Relaxed structures: Fd-3m HfW2(110) on Fm-3m NiSi2(110)

1 cell of HfW2(110) on 2 of NiSi2(110), with [1-10] along [001]; the film is strained by +0.6% and +0.6% in the plane and −0.3% along its normal. The learned potential PET-MAD placed the film on the substrate, for up to three pairs of terminations. DFT then relaxed up to 6 Å on each side of the interface, with the rest of the substrate held and the rest of the film rigid, and the same atoms of each slab alone.

The interface (10 Hf, 14 Ni, 28 Si and 20 W atoms), relaxed in r2SCAN+rVV10:
72
Lattice="0 5.3745 0 -7.6007 0 0 0 0 38.4" pbc="T T F"
Si -5.696 1.429 6.513
Si -1.896 1.429 6.513
Si -5.696 3.952 6.511
Si -1.895 3.952 6.511
Ni -7.597 0.004 6.623
Ni -3.797 0.004 6.623
Si -7.598 1.353 8.41
Si -3.798 1.353 8.41
Si -7.599 4.027 8.409
Si -3.799 4.027 8.409
Ni -5.699 2.69 8.562
Ni -1.899 2.69 8.562
Ni -3.801 0.001 10.353
Ni 0 0.001 10.353
Si -5.7 1.33 10.36
Si -1.899 1.33 10.36
Si -5.701 4.046 10.361
Si -1.9 4.046 10.361
Si -3.8 1.344 12.239
Si 0 1.344 12.239
Ni -5.701 2.687 12.239
Ni -1.9 2.687 12.239
Si -3.8 4.031 12.239
Si 0 4.031 12.239
Ni -7.599 0 14.14
Si -1.883 1.348 14.123
Si -1.882 4.024 14.125
Ni -3.797 5.373 14.1
Si -5.703 1.361 14.16
Si -5.704 4.013 14.16
Si -3.801 1.285 15.995
Ni -1.96 2.683 16.014
Si -3.799 4.086 15.996
Si -7.579 1.338 16.097
Ni -5.705 2.687 16.109
Si -7.581 4.033 16.093
Si -1.904 1.272 17.855
Si -1.904 4.096 17.852
Si -5.194 1.194 17.981
Si -5.195 4.166 17.983
Ni -7.478 5.368 17.973
W -7.053 2.679 18.745
Ni -3.47 5.365 19.107
W -1.283 4.029 20.248
W -1.283 1.326 20.251
Hf -4.118 2.678 20.276
Hf -6.069 5.365 20.349
W -6.935 2.677 21.522
W -3.164 5.364 21.597
W -5.069 1.337 22.896
Hf -2.203 2.677 22.905
W -5.069 4.017 22.895
Hf -0.318 5.364 22.911
W -6.967 2.676 24.227
W -3.161 5.364 24.251
W -1.261 1.332 25.574
Hf -4.11 2.677 25.573
W -1.26 4.02 25.573
Hf -6.011 5.364 25.574
W -6.953 2.676 26.885
W -3.151 5.363 26.899
W -5.031 1.318 28.226
W -5.032 4.032 28.229
Hf -0.343 5.363 28.25
Hf -2.205 2.675 28.276
W -6.947 2.676 29.509
W -3.151 5.363 29.691
Hf -4.18 2.678 30.774
Hf -6.094 5.363 30.783
W -1.272 1.312 30.886
W -1.27 4.039 30.891
W -6.929 2.676 31.962

The strained slab of Fd-3m HfW2(110) alone (10 Hf and 20 W atoms), relaxed in r2SCAN+rVV10:
30
Lattice="0 5.3745 0 -7.6007 0 0 0 0 25.92" pbc="T T F"
W -6.939 2.667 6.533
W -1.272 1.305 7.641
W -1.272 4.028 7.64
Hf -4.173 2.667 7.74
Hf -6.095 5.354 7.751
W -3.115 5.354 8.889
W -6.98 2.667 9.004
W -5.052 1.318 10.3
Hf -2.21 2.666 10.272
W -5.052 4.015 10.3
Hf -0.329 5.354 10.299
W -6.962 2.666 11.647
W -3.147 5.354 11.618
W -1.257 1.322 12.962
Hf -4.106 2.667 12.961
W -1.256 4.01 12.961
Hf -6.007 5.354 12.962
W -6.949 2.666 14.273
W -3.148 5.353 14.287
W -5.027 1.308 15.614
W -5.028 4.022 15.616
Hf -0.339 5.354 15.638
Hf -2.201 2.665 15.665
W -6.943 2.666 16.897
W -3.148 5.353 17.079
Hf -4.176 2.668 18.162
Hf -6.091 5.353 18.171
W -1.269 1.302 18.273
W -1.266 4.029 18.279
W -6.925 2.666 19.351

The interface (10 Hf, 14 Ni, 28 Si and 20 W atoms), relaxed in r2SCAN+rVV10:
72
Lattice="0 5.3745 0 -7.6007 0 0 0 0 38.4" pbc="T T F"
Si -5.696 1.429 6.865
Si -1.896 1.429 6.865
Si -5.696 3.952 6.863
Si -1.895 3.952 6.863
Ni -7.597 0.004 6.974
Ni -3.797 0.004 6.974
Si -7.598 1.353 8.762
Si -3.798 1.353 8.762
Si -7.599 4.027 8.76
Si -3.799 4.027 8.76
Ni -5.699 2.69 8.913
Ni -1.899 2.69 8.913
Ni -3.801 0.001 10.705
Ni 0 0.001 10.705
Si -5.7 1.33 10.711
Si -1.899 1.33 10.711
Si -5.701 4.046 10.713
Si -1.9 4.046 10.713
Si -3.8 1.344 12.59
Si 0 1.344 12.59
Ni -5.701 2.687 12.59
Ni -1.9 2.687 12.59
Si -3.8 4.031 12.59
Si 0 4.031 12.59
Ni -3.813 0 14.38
Ni -7.566 0 14.521
Si -1.845 1.347 14.501
Si -1.845 4.027 14.502
Si -5.71 1.373 14.555
Si -5.71 4.002 14.555
Si -3.779 1.445 16.177
Si -3.779 3.93 16.177
Ni -1.814 2.687 16.422
Si -7.5 1.287 16.56
Ni -5.691 2.687 16.613
Si -7.5 4.088 16.561
Ni -3.376 0 17.685
Ni -7.258 0 18.54
Si -1.575 1.416 18.46
Si -1.575 3.959 18.46
Si -5.116 1.266 18.679
Si -5.116 4.11 18.679
W -6.983 2.688 19.546
W -3.234 0.001 19.97
W -1.165 1.351 21.042
W -1.165 4.025 21.042
Hf -5.962 0.001 21.114
Hf -4.062 2.688 21.082
W -6.854 2.688 22.337
W -3.065 0.001 22.468
Hf -0.207 0.001 23.714
W -4.986 1.35 23.737
Hf -2.105 2.688 23.726
W -4.986 4.027 23.737
W -3.072 0.001 25.068
W -6.872 2.688 25.067
Hf -5.921 0.002 26.401
W -1.172 1.344 26.4
Hf -4.021 2.689 26.4
W -1.17 4.032 26.399
W -3.075 0.001 27.716
W -6.864 2.688 27.713
Hf -0.252 0.001 29.07
W -4.969 1.345 29.076
Hf -2.086 2.687 29.07
W -4.969 4.032 29.076
W -3.071 0.002 30.469
W -6.86 2.689 30.462
Hf -5.976 0.003 31.531
Hf -3.956 2.69 31.533
W -1.166 1.348 31.603
W -1.165 4.03 31.604

The strained slab of Fd-3m HfW2(110) alone (10 Hf and 20 W atoms), relaxed in r2SCAN+rVV10:
30
Lattice="0 5.3745 0 -7.6007 0 0 0 0 25.6" pbc="T T F"
W -3.217 0.003 6.962
W -6.788 2.686 6.962
W -1.2 1.347 8.046
W -1.203 4.034 8.047
Hf -5.943 0.002 8.181
Hf -4.061 2.69 8.181
W -3.104 0.003 9.423
W -6.9 2.69 9.422
Hf -0.26 0.003 10.754
W -5.003 1.347 10.803
Hf -2.143 2.691 10.754
W -5.002 4.034 10.803
W -3.103 0.004 12.102
W -6.902 2.69 12.102
Hf -5.952 0.004 13.435
W -1.202 1.346 13.434
Hf -4.052 2.691 13.434
W -1.201 4.034 13.434
W -3.106 0.003 14.75
W -6.895 2.691 14.748
Hf -0.283 0.003 16.104
W -5 1.347 16.11
Hf -2.116 2.69 16.104
W -5 4.034 16.111
W -3.102 0.004 17.503
W -6.89 2.691 17.496
Hf -6.007 0.005 18.566
W -1.197 1.35 18.637
Hf -3.987 2.693 18.567
W -1.196 4.033 18.638

The interface (10 Hf, 14 Ni, 28 Si and 20 W atoms), relaxed in r2SCAN+rVV10:
72
Lattice="0 5.3745 0 -7.6007 0 0 0 0 38.4" pbc="T T F"
Si -5.696 1.429 6.606
Si -1.896 1.429 6.606
Si -5.696 3.952 6.604
Si -1.895 3.952 6.604
Ni -7.597 0.004 6.715
Ni -3.797 0.004 6.715
Si -7.598 1.353 8.503
Si -3.798 1.353 8.503
Si -7.599 4.027 8.501
Si -3.799 4.027 8.501
Ni -5.699 2.69 8.654
Ni -1.899 2.69 8.654
Ni -3.801 0.001 10.446
Ni 0 0.001 10.446
Si -5.7 1.33 10.452
Si -1.899 1.33 10.452
Si -5.701 4.046 10.454
Si -1.9 4.046 10.454
Si -3.8 1.344 12.331
Si 0 1.344 12.331
Ni -5.701 2.687 12.331
Ni -1.9 2.687 12.331
Si -3.8 4.031 12.331
Si 0 4.031 12.331
Ni -3.8 0.001 14.201
Si -5.7 1.345 14.236
Si -1.895 1.346 14.247
Si -5.699 4.031 14.233
Si -1.897 4.027 14.247
Ni -7.595 5.373 14.21
Si -3.786 1.332 16.126
Ni -5.694 2.692 16.101
Ni -1.902 2.683 16.138
Si -3.784 4.043 16.127
Si -0.012 1.328 16.151
Si -0.012 4.052 16.156
Ni -3.687 0 17.961
Ni -0.018 0.013 18.024
Si -5.676 1.3 18.009
Si -5.685 4.09 18.017
Si -1.888 3.907 18.137
Si -1.905 1.497 18.197
W -4.304 1.342 20.134
Hf -7.144 2.652 20.077
W -4.299 3.974 20.127
Hf -1.537 5.347 20.307
W -2.393 2.655 21.343
W -6.173 5.34 21.318
W -0.492 1.312 22.689
Hf -5.252 2.654 22.697
W -0.492 3.995 22.687
Hf -3.388 5.341 22.733
W -2.406 2.654 24.025
W -6.203 5.34 24.023
W -4.307 1.309 25.365
Hf -7.156 2.654 25.364
W -4.306 3.997 25.364
Hf -1.456 5.341 25.365
W -2.407 2.654 26.698
W -6.207 5.34 26.697
W -0.505 1.309 28.008
W -0.505 3.996 28.009
Hf -5.251 2.653 28.073
Hf -3.36 5.341 28.074
W -2.393 2.654 29.38
W -6.218 5.34 29.377
Hf -7.148 2.655 30.637
Hf -1.463 5.342 30.639
W -4.309 1.305 30.782
W -4.304 3.99 30.78
W -2.265 2.651 31.838
W -6.342 5.336 31.837

The strained slab of Fd-3m HfW2(110) alone (10 Hf and 20 W atoms), relaxed in r2SCAN+rVV10:
30
Lattice="0 5.3745 0 -7.6007 0 0 0 0 25.6" pbc="T T F"
W -4.295 1.296 6.955
Hf -7.079 2.639 7.023
W -4.294 3.983 6.955
Hf -1.51 5.327 7.023
W -2.419 2.639 8.145
W -6.17 5.327 8.145
W -0.494 1.296 9.494
Hf -5.216 2.64 9.497
W -0.494 3.983 9.493
Hf -3.373 5.327 9.497
W -2.391 2.639 10.846
W -6.198 5.327 10.846
W -4.295 1.296 12.166
Hf -7.144 2.64 12.165
W -4.294 3.983 12.165
Hf -1.444 5.327 12.166
W -2.395 2.64 13.499
W -6.195 5.326 13.498
W -0.493 1.295 14.809
W -0.493 3.982 14.81
Hf -5.239 2.639 14.875
Hf -3.348 5.327 14.875
W -2.381 2.64 16.181
W -6.206 5.327 16.178
Hf -7.136 2.642 17.438
Hf -1.451 5.329 17.44
W -4.297 1.291 17.583
W -4.292 3.977 17.581
W -2.253 2.637 18.639
W -6.33 5.323 18.638
